Relaxed surfaces of FeGa3Zn8O9N3 (P1)

Miller indices refer to the conventional cell with roughly a = 6.5 Å, b = 8.5 Å, c = 5.2 Å, alpha = 90.0°, beta = 90.0°, gamma = 79.1°. A slab's termination, or an adsorbate's site, needn't be the most stable one. Unless it was free, the lattice is the bulk crystal's, which may come from another functional.

A (010) slab (2 Fe, 6 Ga, 6 N, 18 O and 16 Zn atoms), relaxed in RPBE with the first 24 atoms held:
48
Lattice="5.3558 0 0 -0.0218 13.2087 0 0 0 20.907" pbc="T T F"
N 4.601 4.953 5.927
N 4.59 11.558 5.927
Ga 2.676 1.656 6.124
O 4.562 1.653 6.054
Fe 2.743 4.956 6.127
Ga 2.665 8.26 6.124
O 4.551 8.257 6.054
Fe 2.732 11.56 6.127
N 1.908 0.04 6.639
N 1.904 3.267 6.65
N 1.897 6.644 6.639
N 1.893 9.872 6.65
Ga 5.326 3.373 6.691
Ga 5.319 6.537 6.691
Ga 5.315 9.977 6.691
Ga 5.308 13.142 6.691
Zn 2.66 0.003 8.592
O 4.753 0.013 8.596
Zn 2.652 3.302 8.607
O 4.749 3.293 8.596
Zn 2.649 6.607 8.592
O 4.742 6.617 8.596
Zn 2.641 9.906 8.607
O 4.738 9.897 8.596
Zn 0.084 1.653 9.546
Zn 0.051 4.956 9.542
Zn 0.073 8.258 9.546
Zn 0.04 11.56 9.542
O 2.097 1.649 9.615
O 2.064 4.957 9.613
O 2.086 8.253 9.615
O 2.053 11.561 9.613
O 4.773 1.652 11.505
O 4.758 4.955 11.501
O 4.762 8.256 11.505
O 4.747 11.56 11.501
Zn 2.748 1.653 11.643
Zn 2.73 4.956 11.63
Zn 2.737 8.258 11.643
Zn 2.72 11.561 11.63
Zn 0.272 0.001 12.14
Zn 0.265 3.308 12.139
Zn 0.261 6.605 12.14
Zn 0.254 9.912 12.139
O 2.12 0.001 12.471
O 2.114 3.304 12.468
O 2.109 6.606 12.471
O 2.103 9.908 12.468

A (010) slab with H added as an adsorbate (2 Fe, 6 Ga, 1 H, 6 N, 18 O and 16 Zn atoms, net moment 0.2 μB), relaxed in RPBE with the first 24 atoms held:
49
Lattice="5.3558 0 0 -0.0218 13.2087 0 0 0 20.907" pbc="T T F"
O 2.095 -0.001 5.894
O 2.091 3.306 5.901
O 2.084 6.604 5.894
O 2.08 9.91 5.901
Zn 0.243 0.001 6.196
Zn 0.238 3.305 6.197
Zn 0.232 6.605 6.196
Zn 0.227 9.909 6.197
Zn 2.712 1.652 6.741
Zn 2.701 8.256 6.741
O 4.744 1.651 6.842
Zn 2.698 4.958 6.756
O 4.733 4.953 6.846
O 4.733 8.255 6.842
Zn 2.687 11.562 6.756
O 4.722 11.558 6.846
O 2.084 1.644 8.753
Zn 0.062 1.655 8.776
Zn 0.04 4.953 8.775
O 2.067 4.962 8.77
O 2.073 8.249 8.753
Zn 0.051 8.26 8.776
Zn 0.029 11.557 8.775
O 2.056 11.567 8.77
Zn 2.65 3.308 9.717
Zn 2.65 6.602 9.731
Zn 2.658 9.932 9.739
O 4.771 0.025 9.782
O 4.752 3.312 9.811
O 4.75 6.597 9.813
O 4.751 9.885 9.78
Zn 2.659 13.187 9.752
Ga 0.016 3.296 11.647
Ga 0.01 6.615 11.648
N 1.931 0.035 11.723
N 1.938 3.264 11.732
N 1.932 6.648 11.742
N 1.915 9.876 11.713
Ga -0.015 9.996 11.685
Ga -0.02 13.123 11.686
Ga 2.695 1.633 12.272
O 4.592 1.655 12.347
Fe 2.699 4.956 12.255
Ga 2.684 8.283 12.273
O 4.581 8.256 12.347
Fe 2.751 11.559 12.259
N 4.683 4.954 12.492
N 4.614 11.558 12.47
H 4.982 4.954 13.477

A (010) slab with OH added as an adsorbate (2 Fe, 6 Ga, 1 H, 6 N, 19 O and 16 Zn atoms), relaxed in RPBE with the first 24 atoms held:
50
Lattice="5.3558 0 0 -0.0218 13.2087 0 0 0 20.907" pbc="T T F"
O 2.095 -0.001 5.894
O 2.091 3.306 5.901
O 2.084 6.604 5.894
O 2.08 9.91 5.901
Zn 0.243 0.001 6.196
Zn 0.238 3.305 6.197
Zn 0.232 6.605 6.196
Zn 0.227 9.909 6.197
Zn 2.712 1.652 6.741
Zn 2.701 8.256 6.741
O 4.744 1.651 6.842
Zn 2.698 4.958 6.756
O 4.733 4.953 6.846
O 4.733 8.255 6.842
Zn 2.687 11.562 6.756
O 4.722 11.558 6.846
O 2.084 1.644 8.753
Zn 0.062 1.655 8.776
Zn 0.04 4.953 8.775
O 2.067 4.962 8.77
O 2.073 8.249 8.753
Zn 0.051 8.26 8.776
Zn 0.029 11.557 8.775
O 2.056 11.567 8.77
O 4.757 0.003 9.729
O 4.749 3.301 9.729
Zn 2.655 6.58 9.732
Zn 2.643 9.935 9.719
Zn 2.663 0.027 9.795
Zn 2.651 3.279 9.787
O 4.743 6.624 9.753
O 4.734 9.89 9.752
Ga 5.329 13.191 11.648
N 1.928 0.062 11.703
N 1.923 3.237 11.701
Ga 5.345 3.324 11.65
Ga 5.322 6.529 11.658
N 1.907 6.615 11.723
N 1.901 9.903 11.716
Ga 5.316 9.986 11.656
O 4.566 1.652 12.224
Ga 2.666 8.26 12.172
Fe 2.71 4.899 12.288
O 4.551 8.259 12.278
Fe 2.696 11.616 12.3
N 4.572 4.935 12.358
N 4.559 11.578 12.355
Ga 2.636 1.651 12.613
O 2.385 1.626 14.438
H 3.239 1.65 14.899

A (010) slab (2 Fe, 6 Ga, 6 N, 18 O and 16 Zn atoms), relaxed in RPBE with the first 24 atoms held:
48
Lattice="5.3558 0 0 -0.0218 13.2087 0 0 0 20.907" pbc="T T F"
O 2.095 -0.001 5.894
O 2.091 3.306 5.901
O 2.084 6.604 5.894
O 2.08 9.91 5.901
Zn 0.243 0.001 6.196
Zn 0.238 3.305 6.197
Zn 0.232 6.605 6.196
Zn 0.227 9.909 6.197
Zn 2.712 1.652 6.741
Zn 2.701 8.256 6.741
O 4.744 1.651 6.842
Zn 2.698 4.958 6.756
O 4.733 4.953 6.846
O 4.733 8.255 6.842
Zn 2.687 11.562 6.756
O 4.722 11.558 6.846
O 2.084 1.644 8.753
Zn 0.062 1.655 8.776
Zn 0.04 4.953 8.775
O 2.067 4.962 8.77
O 2.073 8.249 8.753
Zn 0.051 8.26 8.776
Zn 0.029 11.557 8.775
O 2.056 11.567 8.77
Zn 2.662 3.321 9.739
Zn 2.651 9.926 9.738
O 4.764 0.014 9.759
O 4.755 3.291 9.758
Zn 2.662 6.589 9.75
O 4.754 6.618 9.759
O 4.744 9.895 9.757
Zn 2.651 13.193 9.751
N 1.922 0.037 11.719
N 1.917 3.269 11.71
Ga 5.341 3.374 11.675
Ga 5.335 6.536 11.675
N 1.911 6.64 11.718
N 1.906 9.874 11.709
Ga 5.329 9.979 11.674
Ga 5.325 13.141 11.675
Ga 2.688 1.655 12.224
Fe 2.757 4.955 12.234
Ga 2.675 8.26 12.221
Fe 2.746 11.56 12.234
O 4.574 1.653 12.297
O 4.562 8.258 12.294
N 4.617 4.954 12.435
N 4.606 11.559 12.435

A (010) slab (4 Fe, 12 Ga, 12 N, 36 O and 32 Zn atoms), relaxed in r2SCAN with the first 32 atoms held:
96
Lattice="5.2253 0 0 -0.0192 12.9298 0 0 0 29.1458" pbc="T T F"
Ga 0.029 3.294 12.747
Ga 0.018 6.409 12.749
Ga 0.019 9.759 12.747
Ga 0.008 12.874 12.749
N 1.921 0.045 12.815
N 1.923 3.196 12.798
N 1.912 6.51 12.815
N 1.914 9.661 12.798
Ga 2.539 1.624 13.623
O 4.522 1.62 13.584
N 4.563 4.848 13.596
Ga 2.529 8.089 13.623
O 4.513 8.085 13.584
N 4.553 11.313 13.596
Fe 2.58 4.854 13.682
Fe 2.571 11.318 13.682
O 2.026 1.63 15.464
Zn 5.194 4.86 15.475
O 2.016 8.095 15.464
Zn 5.184 11.325 15.475
Zn 0.017 1.627 15.565
O 1.964 4.87 15.571
Zn 0.007 8.091 15.565
O 1.954 11.335 15.571
Zn 2.624 0.006 16.493
O 4.609 0.021 16.481
O 4.61 3.233 16.475
Zn 2.628 3.262 16.477
Zn 2.614 6.471 16.493
O 4.599 6.485 16.481
Zn 2.618 9.727 16.477
O 4.6 9.698 16.475
O 2.028 3.237 7.155
O 2.024 6.462 7.151
O 2.018 9.702 7.155
O 2.015 12.927 7.151
Zn 0.216 0.001 7.455
Zn 0.21 3.237 7.455
Zn 0.207 6.466 7.455
Zn 0.2 9.702 7.455
Zn 2.646 1.617 7.96
Zn 2.635 4.852 7.977
Zn 2.636 8.082 7.96
Zn 2.625 11.317 7.977
O 4.622 1.617 8.106
O 4.612 4.851 8.118
O 4.612 8.082 8.106
O 4.603 11.316 8.118
O 2.026 1.614 9.916
O 2.006 4.852 9.942
O 2.016 8.079 9.916
O 1.996 11.317 9.942
Zn 0.064 1.618 9.982
Zn 0.038 4.852 9.992
Zn 0.055 8.083 9.982
Zn 0.028 11.317 9.992
Zn 2.575 0.005 10.918
Zn 2.574 3.229 10.905
Zn 2.565 6.47 10.918
Zn 2.564 9.694 10.905
O 4.621 0.017 10.961
O 4.621 3.219 10.96
O 4.612 6.482 10.961
O 4.611 9.684 10.96
O 1.959 0.026 18.316
O 2.003 3.24 18.323
O 1.95 6.491 18.316
O 1.993 9.705 18.323
Zn 5.2 0.016 18.366
Zn 0.019 3.249 18.355
Zn 5.191 6.481 18.366
Zn 0.01 9.714 18.355
Zn 2.572 1.606 19.326
O 4.597 1.649 19.322
O 4.588 4.848 19.315
Zn 2.561 4.893 19.31
Zn 2.562 8.071 19.326
O 4.588 8.114 19.322
O 4.578 11.312 19.315
Zn 2.551 11.357 19.31
Ga 5.161 1.566 21.201
N 1.823 1.682 21.208
N 1.818 4.816 21.192
Ga 5.155 4.932 21.196
Ga 5.151 8.031 21.201
N 1.814 8.147 21.208
N 1.808 11.281 21.192
Ga 5.146 11.397 21.196
Ga 2.572 3.253 21.746
Ga 2.562 9.717 21.746
Fe 2.632 0.015 21.764
O 4.417 3.25 21.79
Fe 2.623 6.48 21.764
O 4.408 9.715 21.79
N 4.483 0.014 21.957
N 4.474 6.479 21.958

A (110) slab (2 Fe, 6 Ga, 6 N, 18 O and 16 Zn atoms, net moment 1 μB), relaxed in r2SCAN with the first 24 atoms held:
48
Lattice="5.2253 0 0 -0.0248 9.6872 0 0 0 23.5942" pbc="T T F"
Zn 0.061 1.628 9.928
Zn 0.05 4.839 9.94
O 2.03 4.833 9.931
Ga 0.048 8.041 9.89
N 1.943 8.133 9.95
O 2.07 1.538 9.976
Zn 2.608 6.502 10.849
Zn 2.668 3.241 10.869
O 4.653 3.223 10.863
O 4.648 6.518 10.854
Ga 2.558 9.634 10.9
O 4.542 9.602 10.922
N 1.965 0.034 12.672
O 2.017 3.241 12.717
Zn 0.075 6.445 12.742
Ga 0.071 0.027 12.792
Zn 0.022 3.163 12.773
O 2.05 6.437 12.761
Zn 2.616 8.13 13.635
O 4.652 8.119 13.628
N 4.617 1.54 13.722
Fe 2.634 1.612 13.674
Zn 2.681 4.828 13.658
O 4.663 4.842 13.684
N 1.951 6.53 7.14
O 2.053 3.218 7.193
O 2.002 9.668 7.198
Zn 0.215 3.248 7.392
Ga 0.158 6.502 7.354
Zn 0.141 9.631 7.403
Zn 2.606 4.901 7.927
Zn 2.674 1.612 7.969
O 4.625 4.899 8.006
Fe 2.594 8.062 8.008
O 4.654 1.614 8.052
N 4.544 8.024 8.112
Ga 0.053 1.6 15.547
N 1.961 1.678 15.526
Zn 0.057 4.808 15.613
O 2.058 4.753 15.579
O 2.045 8.051 15.57
Zn 0.06 8.072 15.659
Zn 2.794 0.063 16.158
Zn 2.838 6.411 16.168
O 4.526 3.141 16.273
O 4.669 0.054 16.387
O 4.677 6.439 16.409
Ga 2.669 3.163 16.553

A (1-10) slab (4 Fe, 12 Ga, 12 N, 36 O and 32 Zn atoms, net moment 0.9 μB), relaxed in r2SCAN with the first 52 atoms held:
96
Lattice="5.2253 0 0 -0.044 11.6605 0 0 0 32.4692" pbc="T T F"
Zn 5.194 8.021 11.379
O 1.964 8.097 11.438
Zn 2.597 1.397 11.736
O 4.633 1.401 11.724
Zn -0.004 11.208 12.204
O 1.977 11.215 12.196
Ga 2.539 4.442 12.423
O 4.522 4.411 12.398
Ga 0.027 2.647 13.024
N 1.921 2.764 12.998
Zn 2.628 7.633 13.224
O 4.61 7.611 13.244
O 2.026 5.771 13.696
Zn 0.017 5.841 13.769
Zn 2.555 10.795 14.054
O 4.594 10.795 14.07
O 1.996 8.94 14.521
Zn 0.022 8.961 14.524
N 4.573 2.173 14.736
Fe 2.59 2.238 14.792
Ga 0.038 0.483 15.266
N 1.933 0.451 15.371
Zn 2.624 5.385 15.579
O 4.609 5.386 15.56
Zn 5.203 3.533 16.032
O 1.973 3.609 16.092
Zn 2.562 8.57 16.39
O 4.598 8.574 16.377
O 1.987 6.727 16.849
Zn 0.006 6.721 16.857
Ga 2.505 11.615 17.077
O 4.488 11.584 17.052
Ga -0.007 9.82 17.678
N 1.887 9.937 17.652
Zn 2.637 3.145 17.878
O 4.619 3.124 17.898
O 2.035 1.283 18.349
Zn 0.027 1.354 18.422
Zn 2.564 6.308 18.707
O 4.604 6.307 18.723
Zn 0.031 4.473 19.177
O 2.006 4.453 19.175
N 4.538 9.346 19.39
Fe 2.556 9.411 19.446
Ga 0.004 7.656 19.92
N 1.899 7.624 20.025
Zn 2.633 0.897 20.233
O 4.618 0.898 20.214
Zn 5.169 10.706 20.686
O 1.939 10.783 20.745
Zn 2.572 4.082 21.044
O 4.608 4.086 21.031
O 4.563 5.861 7.167
Zn 2.675 5.753 7.387
O 2.013 3.978 7.548
Zn 0.177 4.256 7.699
Ga 2.569 8.916 7.721
O 4.426 8.834 8.033
N 1.869 7.228 8.37
Ga 5.182 7.175 8.365
O 4.639 0.42 8.631
Zn 2.79 0.343 8.836
O 1.976 10.243 9.047
Zn -0.024 10.308 9.04
Zn 2.6 3.587 9.37
O 4.635 3.611 9.43
Zn 0.051 1.754 9.824
O 2.023 1.761 9.863
N 4.524 6.64 10.132
Fe 2.567 6.736 10.152
Ga 0.014 4.965 10.635
N 1.924 4.947 10.706
Zn 2.632 9.87 10.916
O 4.602 9.867 10.947
Zn 0.047 2.244 21.475
O 2.011 2.24 21.504
Ga 2.518 7.127 21.728
O 4.496 7.111 21.688
Ga -0.001 5.374 22.288
N 1.904 5.448 22.339
O 4.581 10.319 22.545
Zn 2.608 10.359 22.568
O 2.022 8.473 23.001
Zn 0.032 8.604 23.138
O 4.597 1.838 23.373
Zn 2.578 1.79 23.491
Zn 0.183 0.083 23.575
O 1.975 11.633 23.824
N 4.512 4.916 24.034
Fe 2.561 4.892 24.191
Ga 0.124 3.254 24.378
N 1.913 3.194 24.63
Zn 2.769 7.858 24.734
O 4.614 8.1 24.862
Zn 0.093 6.353 25.099
O 1.958 6.292 25.368
